Li2CaZnSb2 (P-4m2)

This crystal was modelled from Li2MgZnSb2 (P-4m2; itself a constructed crystal) by replacing Mg by Ca.

Structure relaxed by r2SCAN in the program VASP. Also run on that structure: the hybrid HSE06 (VASP). Relaxed separately: PBEsol (VASP) and the machine-learned potential PET-OMat-S.

Computing times, on virtual CPUs of a shared Intel Xeon server
Method | k-points | One run
r2SCAN (VASP) | 6×6×4 | 4.5 min on 1 CPU
PBEsol (VASP) | 6×6×4 | 78 s on 1 CPU
DSH (VASP) | 4×4×3 | 7.6 min on 4 CPUs
HSE06 (VASP) | 4×4×3 | 5.8 min on 4 CPUs
PET-OMat-S | n/a | under 1 s on 1 CPU
One run is the wall time to compute the 6-atom cell from scratch, at fixed geometry with those k-points, plus any analysis of its bands, orbitals and charges, which differs between methods. One run of DSH (VASP) leaves out the run for its permittivity.

Spin-orbit coupling is left out of the properties listed below, though the crystal holds Sb.

The crystal is tetragonal (P-4m2). Its primitive cell in fractional coordinates:
a, b, c = 4.758, 4.758, 6.827 Å; α, β, γ = 90°, 90°, 90°
Li 0 0 0
Li 0.5 0.5 0.5
Ca 0.5 0.5 0
Zn 0 0 0.5
Sb 0 0.5 0.2782
Sb 0.5 0 0.7218

Zn has 4 Sb at 2.82 Å.

Property | r2SCAN | HSE06 | PBEsol | PET-OMat-S
Band gap (eV) | 0.98 | 1.21 | 0.62 | n/a
Formation energy (eV/atom) | −0.643 | n/a | −0.507 | −0.527
Volume per atom (Å³) | 25.76 | n/a | 25.07 | 26.17
Bulk modulus (GPa) | n/a | n/a | 37 | 34
Harmonic-mean electron mass (m_e) | 0.148 | n/a | 0.111 | n/a
Harmonic-mean hole mass (m_e) | 0.35 | n/a | 0.28 | n/a
Shear modulus (GPa) | n/a | n/a | 16 | 16
Debye temperature from elasticity (K) | n/a | n/a | 228 | 227
Highest TO phonon at Γ (cm⁻¹) | n/a | n/a | 350 | 329

In r2SCAN the gap is direct; the valence edge is mainly Sb p.

At 0 K, PBEsol finds no imaginary vibration at the zone centre.